Relaxed structures: PtZn on amorphous SiO2

The learned potential PET-MAD made the oxide and the electrode by melting and quenching. DFT then relaxed the atoms toward forces of 0.1 eV/Å.

A periodic stack of oxide and electrode (O68Pt40Si34Zn40), relaxed in r2SCAN:
182
Lattice="10.5 0 0 0 10.5 0 0 0 26.0993" pbc="T T T"
Si 5.011 1.6 0.012
Si 1.849 7.844 0.117
O 6.128 8.213 0.171
O 3.598 2.291 0.334
O 1.372 6.296 0.269
Si 4.662 8.961 0.329
O 8.607 9.35 0.318
O 7.917 3.704 0.553
Si 7.516 8.41 1.028
Si 2.412 3.098 1.069
O 6.091 1.883 1.176
O 1.466 8.821 1.359
O 8.325 7.066 1.528
Si 7.434 2.609 1.717
O 1.419 2.134 1.893
O 4.33 9.104 1.898
O 8.539 1.463 2.099
O 3.069 4.165 2.114
O 6.996 9.11 2.382
Si 1.224 9.402 2.879
O 10.146 9.896 2.881
Si 5.492 9.257 2.972
Si 8.632 6.696 3.073
O 7.031 3.285 3.152
Si 9.221 0.668 3.373
O 1.999 0.233 3.457
Si 1.374 1.76 3.471
O 9.806 5.606 3.55
O 5.492 0.203 3.662
Si 3.182 4.155 3.741
O 7.244 6.227 3.784
O 1.831 8.186 3.793
O 10.341 1.682 4.013
O 5.219 8.056 3.991
O 9.283 7.812 4.129
O 2.19 2.943 4.25
O 4.666 3.746 4.218
O 2.887 5.673 4.272
O 8.056 0.264 4.466
Si 6.178 3.301 4.544
Si 6.485 0.367 4.946
Si 2.361 7.094 4.876
Si 9.979 6.542 4.951
O 6.233 1.903 5.388
Si 7.235 5.937 5.39
O 6.805 4.393 5.581
O 0.933 6.694 5.612
Si 5.193 8.146 5.595
O 3.559 7.787 5.842
O 5.915 9.624 5.926
O 8.771 6.094 5.989
O 6.147 6.918 6.122
Zn 0.851 10.385 7.731
Zn 3.833 3.584 8.175
Zn 7.948 3.732 8.213
Pt 9.781 1.969 8.269
Zn 2.921 8.156 8.274
Zn 9 9.941 8.377
Pt 1.943 1.974 8.537
Zn 5.532 5.718 8.493
Pt 0.801 4.413 8.587
Zn 9.5 6.229 8.591
Pt 0.484 8.216 8.962
Pt 3.015 5.794 9.08
Pt 7.508 8.131 9.151
Zn 5.868 10.065 9.207
Zn 7.696 1.498 9.438
Pt 4.212 1.483 9.738
Pt 5.902 3.454 9.658
Pt 4.936 7.782 9.806
Pt 2.324 10.079 9.816
Pt 7.605 5.528 10.153
Zn 9.53 3.737 10.281
Zn 0.448 1.35 10.526
Zn 2.563 3.586 10.564
Zn 0.859 5.731 10.852
Pt 9.4 7.563 11.006
Zn 4.876 5.504 11.084
Pt 2.505 7.66 11.064
Zn 8.107 9.785 11.226
Pt 6.256 1.106 11.39
Zn 4.426 9.747 11.487
Zn 0.53 9.357 11.601
Zn 2.729 1.238 11.816
Zn 6.933 7.423 11.796
Zn 7.234 3.683 11.898
Pt 8.918 1.641 11.976
Pt 4.691 3.258 12.308
Pt 0.572 3.394 12.275
Zn 9.138 5.51 12.485
Pt 2.77 5.187 12.599
Pt 4.66 7.487 12.755
Pt 0.659 7.138 13.154
Pt 0.684 0.827 13.266
Pt 2.539 9.314 13.302
Pt 6.476 9.654 13.351
Pt 4.361 0.94 13.736
Zn 6.88 1.829 13.7
Pt 8.614 7.984 13.665
Zn 5.319 5.268 13.849
Zn 8.864 0.067 14.106
Zn 2.625 2.874 14.053
Pt 8.575 3.727 14.144
Zn 2.878 6.941 14.462
Pt 0.896 4.782 14.678
Pt 6.292 7.415 15.008
Pt 0.363 9.099 15.009
Zn 4.345 9.084 15.025
Zn 10.494 2.386 15.122
Zn 9.169 6.011 15.087
Pt 5.909 3.35 15.437
Pt 2.316 0.627 15.48
Zn 5.986 0.563 15.655
Pt 3.53 4.709 15.678
Zn 1.044 6.91 16.161
Pt 8.084 9.334 16.236
Pt 8.184 1.66 16.252
Zn 4.036 2.137 16.612
Zn 7.936 4.166 16.724
Zn 5.699 5.591 16.705
Pt 3.591 7.27 16.923
Pt 10.452 0.429 16.958
Pt 1.639 2.867 16.956
Pt 8.003 6.7 17.174
Zn 1.93 9.226 17.176
Zn 6.015 8.273 17.433
Pt 4.349 10.116 17.359
Pt 10.198 5.17 17.451
Zn 9.932 8.369 17.569
Zn 2.199 5.192 17.77
Zn 9.86 2.711 17.945
Zn 6.821 0.24 17.965
O 2.865 10.074 19.883
O 7.391 0.711 20.113
O 2.922 2.429 20.073
O 4.211 4.905 20.073
O 4.624 7.642 20.217
O 9.53 9.428 20.309
Si 4.1 9.182 20.54
O 5.407 2.632 20.632
Si 2.508 0.984 20.681
O 5.169 10.416 20.732
O 0.899 0.931 20.84
Si 3.99 3.44 20.783
Si 6.075 1.228 21.005
Si 4.521 6.211 21.038
Si 8.181 10.067 21.011
Si 10.457 10.271 21.414
O 7.111 9.04 21.666
O 5.824 5.731 21.965
O 9.103 0.392 22.108
O 3.266 0.964 22.15
O 3.251 6.279 22.063
O 3.532 8.905 22.056
O 3.473 3.735 22.312
O 6.699 1.447 22.491
O 0.737 9.345 22.473
Si 3.685 10.161 23.053
Si 3.185 5.099 23.183
Si 6.513 8.952 23.202
O 5.27 10.008 23.496
Si 5.895 5.951 23.62
O 5.87 7.561 23.631
Si 7.027 1.957 23.994
O 8.022 3.232 23.997
O 1.765 5.168 23.958
O 7.901 9.107 24.007
Si 1.014 9.59 24.053
O 4.484 5.326 24.175
O 2.526 10.198 24.206
O 7.137 5.475 24.59
O 5.598 2.227 24.725
O 10.26 10.435 24.656
O 1.021 8.218 24.874
O 7.811 0.933 24.973
Si 8.704 10.103 24.99
Si 8.239 4.363 25.153
O 9.779 4.955 25.151
Si 0.915 5.08 25.361
O 3.446 8.05 25.863
O 4.781 0.002 25.951
O 1.457 3.744 26.059

A periodic stack of oxide and electrode (O68Pt40Si34Zn40), relaxed in r2SCAN:
182
Lattice="10.5 0 0 0 10.5 0 0 0 27.0751" pbc="T T T"
O 3.216 0.552 0.068
O 2.241 4.12 0.513
O 4.893 9.111 0.795
Si 6.282 8.311 0.943
O 9.649 8.088 1.07
Si 0.119 6.81 1.269
O 7.44 9.363 1.316
Si 3.867 10.25 1.291
O 9.785 5.436 1.546
O 1.221 1.9 1.806
O 9.619 0.156 1.913
Si 2.033 3.328 1.939
O 2.615 9.435 1.924
Si 8.898 9.207 1.996
O 6.134 7.143 2.09
O 4.641 0.85 2.192
O 1.08 7.295 2.497
Si 10.344 1.446 2.583
O 9.455 2.84 2.583
O 3.432 3.075 2.678
Si 10.011 4.373 2.766
O 3.608 7.115 2.839
O 1.125 4.25 2.914
Si 2.369 8.169 2.903
Si 5.104 7.492 3.293
Si 4.248 1.866 3.392
O 8.705 8.649 3.512
O 5.263 9.127 3.575
O 9.385 5.132 4.003
O 0.167 0.938 4.091
O 5.488 2.562 4.159
O 3.319 0.979 4.395
O 2.285 8.862 4.367
O 5.376 7.178 4.889
O 6.987 4.737 5.003
Si 8.516 8.534 5.131
Si 5.519 8.823 5.187
Si 2.887 10.138 5.197
Si 8.487 5.319 5.314
Si 6.324 3.264 5.378
Si 0.059 0.409 5.627
O 8.557 6.95 5.585
O 7.048 9.132 5.608
O 7.595 2.282 5.69
O 9.653 9.536 5.751
O 4.276 9.582 5.934
O 1.606 0.079 6.119
O 9.161 4.275 6.402
O 9.957 1.635 6.493
O 5.461 3.438 6.727
Si 8.721 2.68 6.829
Zn 5.876 4.962 8.116
Zn 5.562 2.095 8.249
Zn 2.302 7.936 8.301
Zn 10.11 4.355 8.698
Pt 10.488 6.849 8.842
Zn 2.074 5.232 8.886
Zn 8.942 8.921 8.88
Zn 2.389 0.631 8.962
Pt 7.955 2.921 9.028
Pt 4.295 9.346 8.989
Pt 7.111 0.197 9.105
Pt 6.63 7.969 9.07
Pt 4.276 6.596 9.207
Pt 9.775 0.928 9.358
Pt 7.995 5.706 9.371
Pt 4.066 3.764 9.542
Pt 1.455 2.89 9.665
Pt 0.78 9.284 9.756
Pt 4.511 1.19 10.384
Zn 6.335 4.04 10.814
Pt 2.008 7.066 10.775
Zn 9.859 3.006 11.03
Zn 5.887 9.44 11.085
Zn 6.938 1.518 11.218
Zn 2.987 9.479 11.214
Zn 10.063 6.479 11.295
Zn 3.667 5.281 11.443
Zn 6.797 6.903 11.353
Pt 1.295 0.83 11.505
Zn 9.351 0.081 11.673
Zn 3.018 2.644 11.902
Pt 8.382 4.878 12.195
Pt 4.369 7.641 12.225
Pt 1.268 4.513 12.341
Pt 0.526 8.747 12.489
Pt 5.338 2.584 12.922
Pt 5.696 5.291 12.936
Pt 8.533 2.246 12.989
Zn 8.638 8.116 12.992
Pt 4.481 0.008 13.052
Pt 7.303 10.288 13.145
Zn 2.164 6.788 13.305
Zn 0.545 2.236 13.492
Pt 10.201 6.268 13.877
Zn 1.97 10.441 13.864
Zn 3.505 4.486 13.984
Pt 6.308 7.937 13.997
Zn 9.403 0.134 14.566
Zn 7.675 5.885 14.627
Pt 3.101 2.088 14.658
Pt 3.466 8.486 14.751
Zn 6.921 1.768 14.852
Zn 1.049 4.17 14.931
Zn 0.814 8.291 15.024
Pt 9.067 3.837 15.055
Pt 5.814 4.017 15.278
Zn 5.516 10.002 15.317
Pt 8.764 8.211 15.523
Zn 4.99 6.459 15.656
Pt 2.433 6.114 15.798
Pt 0.693 1.509 15.934
Zn 2.238 9.981 16.513
Pt 5.142 1.64 16.727
Pt 8.665 1.652 16.712
Zn 3.783 3.984 16.668
Pt 10.109 5.906 16.657
Pt 6.397 8.296 17.026
Zn 9.891 10.046 17.14
Pt 7.357 5.694 17.217
Zn 2.754 1.79 17.446
Pt 1.43 3.916 17.397
Zn 6.865 3.287 17.483
Pt 3.59 7.926 17.541
Pt 0.845 8.091 17.531
Zn 7.096 0.072 17.672
Zn 9.351 3.837 17.744
Zn 8.768 7.687 17.998
Zn 4.54 10.102 18.023
Zn 2.145 6.059 18.419
Zn 5.417 6.663 18.669
O 10.093 3.411 19.796
O 1.983 2.341 20.513
O 4.476 1.18 20.74
O 5.626 5.9 20.675
Si 0.399 2.329 20.802
O 10.34 0.815 20.859
O 10.073 8.54 20.969
O 8.09 4.448 21.112
Si 9.705 4.374 21.113
Si 3.425 2.381 21.216
O 4.083 3.846 21.198
O 10.267 5.877 21.382
Si 7.058 5.626 21.518
O 7.918 6.984 21.586
Si 9.524 7.26 21.817
Si 10.24 9.972 21.769
Si 4.745 5.124 21.91
O 10.494 3.307 22.08
Si 4.42 0.553 22.27
O 3.71 9.607 22.413
O 3.349 1.751 22.735
O 1.075 9.869 22.68
O 8.874 10.014 22.676
O 6.16 5 22.757
O 3.642 5.836 22.813
O 5.8 0.646 23.099
O 9.662 7.675 23.404
Si 2.425 9.362 23.407
O 2.33 7.803 23.821
Si 8.717 8.931 23.906
O 7.264 8.244 24.096
O 9.943 1.851 24.233
Si 3.369 6.624 24.222
Si 5.888 0.741 24.734
O 4.781 7.293 24.677
O 2.715 10.205 24.737
O 7.359 1.303 25.151
O 4.595 1.595 25.228
Si 6.033 8.199 25.159
O 9.123 9.861 25.189
Si 8.964 1.002 25.28
O 2.728 5.595 25.308
O 5.631 9.758 25.322
O 1.89 2.038 25.475
Si 0.343 2.498 25.486
Si 3.111 0.997 25.622
O 0.468 4.116 25.67
Si 1.615 5.059 26.398
O 9.789 1.712 26.54
O 6.558 7.626 26.575
O 0.987 6.432 27.014

A periodic stack of oxide and electrode (O68Pt40Si34Zn40), relaxed in r2SCAN:
182
Lattice="10.5 0 0 0 10.5 0 0 0 27.3233" pbc="T T T"
Si 3.229 5.703 0.106
O 0.984 2.49 0.248
Si 1.74 9.905 0.205
O 1.159 8.452 0.516
Si 0.538 6.978 0.641
O 1.724 5.872 0.698
O 4.113 4.824 1.162
O 6.724 8.673 1.209
Si 4.192 3.189 1.251
O 1.728 0.331 1.525
Si 1.476 1.926 1.708
O 5.517 2.56 1.912
O 10.05 7.006 1.902
O 2.869 2.676 2.046
O 7.331 0.585 2.332
Si 7.116 9.465 2.566
O 0.326 2.128 2.83
Si 6.512 1.855 2.971
O 8.516 8.813 3.16
Si 9.65 7.63 3.338
O 5.733 9.313 3.429
O 7.408 3.059 3.603
O 3.307 0.408 4.093
O 0.584 7.941 4.111
O 5.723 1.2 4.231
O 8.969 6.422 4.168
O 0.075 4.233 4.324
Si 0.103 2.61 4.368
Si 4.841 10.319 4.355
O 4.735 4.398 4.491
O 2.666 6.133 4.79
O 9.195 2.17 5.127
Si 9.736 5.372 5.129
O 1.382 2.052 5.17
Si 7.864 3.171 5.168
Si 1.469 7.157 5.283
Si 2.719 1.198 5.427
Si 4.124 5.682 5.381
O 4.631 9.56 5.747
Si 4.893 3.412 5.803
O 8.497 4.547 5.815
O 5.122 6.821 5.785
O 3.926 2.154 5.945
O 0.324 6.207 6.008
O 6.479 3.031 6.056
O 2.239 8.184 6.233
O 2.45 0.164 6.628
O 4.084 4.585 6.729
Si 3.362 9.275 6.8
Zn 5.84 7.205 7.503
Zn 8.163 4.156 8.41
Zn 8.316 0.837 8.551
Zn 3.526 4.547 8.694
Pt 4.408 8.96 8.777
Pt 7.965 6.669 8.936
Zn 5.503 0.736 9.041
Pt 7.079 9.181 8.968
Zn 2.01 9.027 9.335
Pt 5.942 4.917 9.356
Zn 1.807 1.356 9.518
Pt 10.178 5.112 9.515
Pt 10.404 7.69 9.619
Pt 10.316 10.325 9.748
Pt 9.842 2.473 9.792
Pt 7.029 2.549 9.943
Pt 4.3 2.692 10.244
Pt 1.759 3.689 10.303
Zn 5.716 7.231 10.257
Pt 3.606 0.147 10.819
Zn 1.53 6.202 10.994
Zn 8.565 8.525 11.01
Pt 7.824 0.317 11.126
Pt 3.968 5.231 11.285
Zn 8.713 6.078 11.274
Pt 3.402 7.903 11.284
Zn 0.948 8.801 11.72
Zn 10.193 4.018 11.873
Zn 6.298 4.218 11.901
Pt 5.706 9.213 11.94
Zn 10.2 1.106 12.015
Zn 5.648 1.414 11.998
Zn 2.609 2.079 12.268
Pt 8.02 2.43 12.763
Zn 5.357 6.64 12.8
Pt 2.047 4.583 13.146
Zn 3.102 9.753 13.086
Pt 7.678 7.643 13.175
Pt 0.083 6.672 13.38
Pt 9.653 9.429 13.353
Pt 8.345 5.015 13.468
Zn 2.61 7.045 13.549
Pt 4.529 3.219 13.56
Zn 7.253 10.413 13.617
Pt 1.278 0.673 14.058
Pt 10.397 3.188 14.218
Pt 4.893 0.589 14.333
Pt 4.622 8.349 14.532
Zn 9.193 1.04 14.768
Zn 6.983 3.329 14.882
Zn 3.977 5.253 14.905
Zn 0.926 8.607 14.916
Zn 2.303 2.759 15.096
Pt 6.351 6.034 15.079
Zn 0.929 5.288 15.425
Zn 8.944 6.89 15.373
Zn 6.873 8.666 15.5
Zn 3.059 10.083 15.869
Zn 4.753 2.46 15.994
Pt 6.945 0.794 16.18
Pt 2.884 7.126 16.24
Pt 9.177 9.457 16.282
Pt 8.965 2.703 16.648
Zn 0.363 0.85 16.817
Pt 2.904 4.482 17.123
Pt 6.916 4.428 17.207
Pt 9.489 5.26 17.314
Pt 4.972 8.805 17.304
Zn 4.944 6.098 17.419
Pt 1.192 9 17.369
Pt 2.674 1.684 17.493
Zn 0.712 3.383 17.486
Pt 7.372 7.05 17.477
Zn 1.202 6.347 17.865
Zn 7.275 9.514 18.027
Zn 5.115 0.698 18.147
Zn 9.647 7.731 18.123
Pt 4.928 3.177 18.311
Zn 7.286 2.181 18.418
Zn 3.08 9.891 18.614
O 8.288 1.713 20.204
O 0.148 2.992 20.388
O 0.327 0.297 20.689
Si 9.888 1.616 20.801
O 0.798 8.105 20.917
O 1.361 5.386 21.057
Si 0.569 4.039 21.557
O 6.761 0.268 21.721
Si 0.579 9.526 21.71
Si 7.673 1.608 21.793
Si 1.385 6.849 21.797
O 9.24 1.641 22.306
O 2.873 7.274 22.295
O 9.765 4.572 22.395
O 9.699 9.41 22.541
O 1.415 3.123 22.61
O 4.643 9.229 22.596
O 1.937 9.68 22.637
O 6.868 2.646 22.747
Si 5.997 10.023 22.973
O 0.418 6.774 23.103
Si 3.184 8.677 23.074
O 7.186 9.046 23.534
Si 10.139 5.482 23.7
Si 8.759 9.422 23.845
O 5.551 0.739 23.967
Si 6.14 2.254 24.171
Si 1.267 3.178 24.231
O 8.717 0.39 24.502
O 5.079 3.389 24.574
O 0.743 4.675 24.578
O 8.851 5.903 24.57
O 3.238 8.411 24.676
O 0.211 2.196 24.934
O 2.661 2.715 24.859
O 9.4 8.424 24.92
O 7.108 2.149 25.462
Si 3.859 3.432 25.641
Si 8.97 7.08 25.691
Si 8.08 0.938 25.887
O 3.36 4.923 26.006
O 5.463 8.758 26.055
Si 3.894 8.496 26.165
O 0.837 0.126 26.396
Si 0.212 1.618 26.44
O 7.606 7.401 26.468
O 7.471 10.161 26.621
O 10.149 6.631 26.671
O 9.169 1.554 26.891
Si 6.809 8.736 26.932
O 4.193 2.659 27.024
O 3.238 9.736 26.959
O 3.756 7.181 27.09

A periodic stack of oxide and electrode (O68Pt40Si34Zn40), relaxed in r2SCAN:
182
Lattice="10.5 0 0 0 10.5 0 0 0 26.396" pbc="T T T"
Si 7.131 4.178 0.137
O 5.856 5.165 0.141
O 3.136 8.86 0.075
O 10.259 2.886 0.639
Si 4.352 5.533 0.607
O 8.463 4.867 0.742
O 2.333 2.333 0.98
O 6.868 2.868 1.043
O 7.934 9.046 0.975
O 0.493 5.336 1.294
Si 9.8 4.242 1.397
O 4.294 6.924 1.441
Si 3.225 8.134 1.542
O 3.848 4.376 1.596
O 4.685 1.897 2.005
Si 3.41 2.897 2.03
O 1.77 7.565 1.95
O 9.638 7.381 2.215
Si 0.553 6.597 2.318
Si 8.846 8.782 2.279
Si 6.17 2.387 2.414
O 9.973 9.922 2.464
O 3.67 9.185 2.673
O 9.571 3.978 2.99
O 7.096 1.256 3.124
O 0.842 1.419 3.338
O 2.835 3.021 3.536
O 5.978 3.598 3.507
O 7.851 8.899 3.558
Si 10.466 0.152 3.811
O 0.678 5.921 3.799
O 7.198 6.362 3.78
Si 4.173 9.352 4.2
Si 10.3 4.637 4.296
O 4.654 0.373 4.438
Si 1.677 2.317 4.406
Si 6.926 7.874 4.37
O 5.404 8.323 4.452
Si 7.759 1.23 4.622
O 9.231 0.705 4.662
O 0.724 9.72 4.875
O 0.719 3.507 5.016
Si 6.292 3.473 5.099
O 7.749 2.754 5.184
O 9.16 5.199 5.313
Si 7.699 5.855 5.273
O 3.058 9.123 5.336
O 2.203 1.28 5.528
O 6.856 0.416 5.702
O 5.213 2.521 5.833
O 6.501 4.9 5.826
Si 5.278 0.875 5.857
O 7.545 7.403 5.871
Si 1.905 10.172 5.952
O 4.69 0.274 7.195
Zn 2.091 7.695 7.707
Zn 10.379 3.308 8.022
Zn 8.12 7.459 8.139
Pt 1.982 10.187 8.262
Zn 7.627 1.375 8.363
Pt 10.329 8.594 8.43
Pt 10.017 0.833 8.539
Pt 1.572 5.303 8.491
Zn 4.432 9.141 8.526
Zn 3.932 4.115 8.607
Zn 6.214 5.453 8.572
Pt 8.73 5.029 8.678
Zn 4.425 1.504 8.777
Pt 2.034 2.359 8.813
Pt 3.939 6.624 8.869
Pt 6.269 3.063 9.662
Pt 6.227 7.811 9.799
Zn 8.511 9.454 9.884
Pt 6.259 0.096 10.031
Zn 10.197 6.606 9.998
Zn 8.839 2.688 10.264
Pt 0.447 4.066 10.606
Zn 1.365 8.713 10.582
Pt 3.308 0.06 10.681
Zn 0.852 0.93 10.693
Zn 7.529 5.3 10.84
Zn 2.275 5.903 10.928
Zn 3.058 3.078 11.001
Pt 4.931 5.269 11.028
Pt 3.834 7.866 11.4
Zn 5.341 1.711 11.692
Pt 8.283 7.602 11.73
Zn 7.971 0.681 11.929
Zn 6.13 9.012 12.066
Pt 7.383 3.247 12.398
Pt 0.459 7.063 12.44
Pt 10.155 9.753 12.412
Pt 10.091 2.095 12.553
Zn 9.713 4.658 12.726
Zn 2.124 1.344 12.969
Zn 6.533 6.007 13.023
Zn 2.199 8.925 13.046
Pt 4.514 3.626 13.07
Pt 1.801 4.013 13.054
Pt 4.366 10.447 13.233
Zn 3.388 6.033 13.326
Zn 8.082 9.063 13.908
Pt 4.986 7.84 13.999
Pt 8.813 6.529 14.205
Pt 7.808 1.087 14.433
Zn 5.439 1.952 14.645
Zn 10.399 0.636 14.7
Zn 8.179 3.982 14.662
Zn 0.693 5.824 14.824
Zn 0.014 8.439 14.924
Pt 0.175 3.27 15.144
Pt 2.402 10.408 15.114
Pt 2.913 2.552 15.195
Pt 5.63 5.038 15.17
Pt 2.502 7.713 15.316
Zn 5.943 9.906 15.268
Pt 3.012 5.108 15.747
Pt 6.876 7.387 15.822
Pt 8.51 9.474 16.41
Pt 6.927 2.977 16.561
Zn 4.503 6.966 16.71
Pt 4.467 0.986 16.836
Pt 9.271 1.523 16.872
Zn 1.35 1.86 17.041
Pt 9.284 6.608 16.951
Zn 4.495 3.544 17.114
Pt 0.554 9.936 17.077
Zn 9.169 3.996 17.289
Pt 0.917 5.001 17.291
Zn 7.062 5.373 17.32
Zn 3.038 9.367 17.422
Zn 1.108 7.479 17.537
Zn 6.941 0.699 17.679
Pt 5.525 9.121 17.667
Zn 7.675 7.96 18.287
O 4.535 4.105 19.296
O 2.187 2.446 20.197
O 7.078 3.245 20.315
O 9.903 3.437 20.38
Si 3.299 3.681 20.376
Si 5.703 4.101 20.555
O 2.03 4.728 20.633
Si 0.983 3.437 20.848
O 8.741 1.186 21.021
Si 8.506 2.794 21.021
O 6.115 5.606 21.02
O 10.162 9.348 21.109
O 8.209 7.227 21.165
O 4.492 3.51 21.53
Si 9.253 8.225 21.913
Si 9.412 0.071 21.973
Si 6.983 6.545 22.026
O 0.882 3.109 22.431
O 8.269 3.193 22.559
O 8.394 9.454 22.641
O 6.17 7.758 22.729
O 10.091 7.334 22.973
O 10.248 0.73 23.204
O 7.601 5.642 23.209
O 1.927 5.213 23.475
Si 8.304 4.287 23.738
Si 0.873 4.022 23.756
O 4.495 9.552 24.027
O 9.863 4.533 24.071
O 2.802 7.585 24.089
Si 5.837 8.572 24.091
Si 10.391 7.702 24.536
O 0.627 9.146 24.537
Si 0.005 0.119 24.704
Si 2.255 6.201 24.697
O 6.943 9.398 24.88
O 7.478 3.747 25.007
Si 3.754 8.481 25.027
O 1.46 3.351 25.084
O 5.137 7.577 25.198
O 0.803 6.625 25.306
O 8.996 7.843 25.331
O 9.124 0.014 25.53
O 1.003 0.947 25.628
O 3.27 5.603 25.788
Si 8.23 9.2 25.795
Si 1.132 2.385 26.33

A periodic stack of oxide and electrode (O68Pt40Si34Zn40), relaxed in r2SCAN:
182
Lattice="10.5 0 0 0 10.5 0 0 0 27.4135" pbc="T T T"
O 6.093 4.911 0.086
Si 1.12 6.565 0.257
O 1.756 2.278 0.462
Si 0.823 3.624 0.617
O 5.006 8.519 0.716
O 7.686 10.133 0.738
O 1.36 5.106 0.939
O 1.268 10.214 0.978
O 0.656 7.651 1.373
Si 6.002 5.614 1.525
O 7.244 6.726 1.668
O 10.232 3.376 1.802
O 4.511 6.215 1.75
Si 4.345 7.828 2.011
Si 1.365 8.966 2.019
Si 7.838 0.072 2.257
O 2.884 8.465 2.284
O 6.715 1.283 2.359
O 9.344 0.624 2.526
O 6.592 4.794 2.847
O 9.258 5.489 3.115
Si 7.728 6.002 3.08
Si 10.02 4.068 3.252
O 5.21 8.099 3.321
O 7.582 9.361 3.319
O 0.651 9.482 3.401
Si 10.404 0.399 3.745
Si 5.92 1.503 3.724
O 1.095 1.521 3.934
O 4.55 2.314 4.044
O 0.961 4.14 4.031
O 9.087 3.136 4.187
Si 6.55 8.38 4.158
O 5.548 0.022 4.256
O 7.419 6.995 4.311
O 6.979 2.07 4.808
Si 1.289 2.82 4.94
O 9.47 0.633 5.093
Si 9.248 2.208 5.518
Si 4.081 2.144 5.633
O 2.69 2.905 5.705
O 6.002 8.678 5.706
Si 5.412 10.183 5.862
O 4.011 0.551 6.101
O 0.182 2.683 6.126
Si 6.686 2.047 6.417
O 5.263 2.816 6.583
O 6.495 0.487 6.801
O 8.202 2.561 6.776
Zn 1.881 7.825 7.601
Zn 10.43 5.951 7.86
Zn 8.578 3.993 8.326
Pt 4.049 7.915 8.825
Pt 2.309 5.753 9.024
Zn 0.715 1.688 9.098
Pt 1.858 9.93 9.063
Pt 10.446 8.046 9.175
Zn 4.448 10.338 9.286
Zn 4.854 5.616 9.413
Pt 8.442 6.222 9.509
Zn 6.517 8.177 9.454
Zn 9.42 10.296 9.493
Pt 0.191 4.183 9.623
Pt 6.75 4.019 10.025
Pt 2.622 3.097 10.072
Pt 8.783 2.135 10.151
Pt 6.779 0.107 10.338
Zn 4.959 2.087 10.357
Zn 2.352 7.687 10.739
Pt 2.926 0.618 11.213
Pt 8.456 8.461 11.181
Zn 8.784 4.507 11.433
Pt 6.388 6.494 11.394
Zn 10.379 6.697 11.36
Pt 4.673 8.802 11.455
Pt 0.584 9.439 11.515
Zn 0.436 2.639 11.609
Pt 4.671 4.284 11.709
Pt 1.986 5.173 11.713
Zn 9.014 0.508 12.046
Pt 6.774 1.988 12.231
Zn 2.864 2.737 12.617
Zn 4.013 6.59 12.648
Zn 4.901 0.453 12.937
Zn 6.664 8.553 12.999
Zn 2.711 9.376 13.067
Zn 6.87 4.327 13.166
Pt 8.529 6.472 13.279
Pt 1.041 0.954 13.374
Pt 9.055 2.826 13.42
Zn 0.067 4.86 13.363
Pt 1.326 7.143 13.515
Pt 9.419 9.193 13.747
Zn 4.461 4.143 14.209
Zn 7.675 0.543 14.257
Pt 5.959 6.263 14.527
Zn 2.059 5.046 14.812
Pt 3.757 7.895 14.847
Pt 5.694 2.033 14.966
Pt 2.968 2.271 15.07
Zn 8.688 4.836 15.199
Pt 1.252 9.272 15.229
Pt 5.707 9.695 15.173
Pt 0.458 3.038 15.297
Zn 7.644 7.959 15.32
Zn 10.041 0.644 15.445
Zn 10.101 7.268 15.374
Zn 3.397 10.358 15.995
Pt 8.235 2.391 16.086
Zn 6.301 4.258 16.273
Pt 3.99 5.493 16.318
Zn 2.155 7.215 16.627
Pt 8.114 10.024 16.728
Pt 0.343 5.39 16.901
Pt 1.363 1.12 17.252
Zn 2.186 3.666 17.291
Zn 6.351 1.131 17.375
Pt 4.483 2.732 17.352
Pt 8.719 7.488 17.601
Zn 6.167 8.655 17.581
Pt 8.326 4.73 17.671
Zn 10.096 2.843 17.751
Zn 10.33 9.636 17.828
Pt 2.337 9.202 18.16
Pt 4.233 7.325 18.398
Zn 6.576 6.315 18.468
Zn 0.608 7.271 18.608
Zn 3.485 0.903 18.662
Zn 4.565 4.787 18.71
O 9.202 4.754 20.301
O 1.065 6.161 20.578
O 1.185 3.417 20.657
Si 0.256 4.728 20.895
O 2.368 0.967 21.587
O 2.398 8.591 21.68
Si 8.625 5.111 21.836
Si 1.81 7.045 21.823
Si 1.451 2.322 21.863
O 9.486 9.159 21.934
O 10.458 1.592 22.018
O 8.515 6.722 21.967
O 2.908 5.932 22.295
O 7.297 4.385 22.383
O 10.118 4.684 22.445
Si 2.258 10.054 22.455
Si 9.94 0.117 22.577
Si 9.531 7.729 22.747
O 0.568 7.224 22.823
O 2.219 3.333 22.977
O 4.726 4.137 23.184
O 8.54 0.445 23.291
Si 3.176 4.661 23.306
O 0.83 10.12 23.272
Si 6.285 3.847 23.562
O 3.301 10.242 23.677
O 6.629 2.26 23.795
O 9.089 7.642 24.298
Si 7.925 1.461 24.361
O 9.128 2.507 24.713
O 2.93 5.423 24.757
O 6.607 4.595 24.945
O 2.404 8.195 24.928
Si 2.858 9.768 25.17
Si 3.121 6.847 25.541
O 7.667 0.607 25.712
O 4.695 7.203 25.732
O 1.806 0.273 25.919
Si 9.221 7.3 25.873
O 6.64 8.808 26.102
O 4.187 9.787 26.074
Si 9.457 2.727 26.278
O 8.127 6.174 26.297
Si 7.278 4.799 26.395
O 0.113 6.663 26.409
Si 5.131 8.557 26.528
O 9.128 8.798 26.515
O 0.146 3.776 26.555
Si 7.83 9.761 26.613
O 10.054 1.317 26.923
O 8.122 3.471 26.855
O 2.587 6.843 27.068
Si 1.114 0.873 27.274
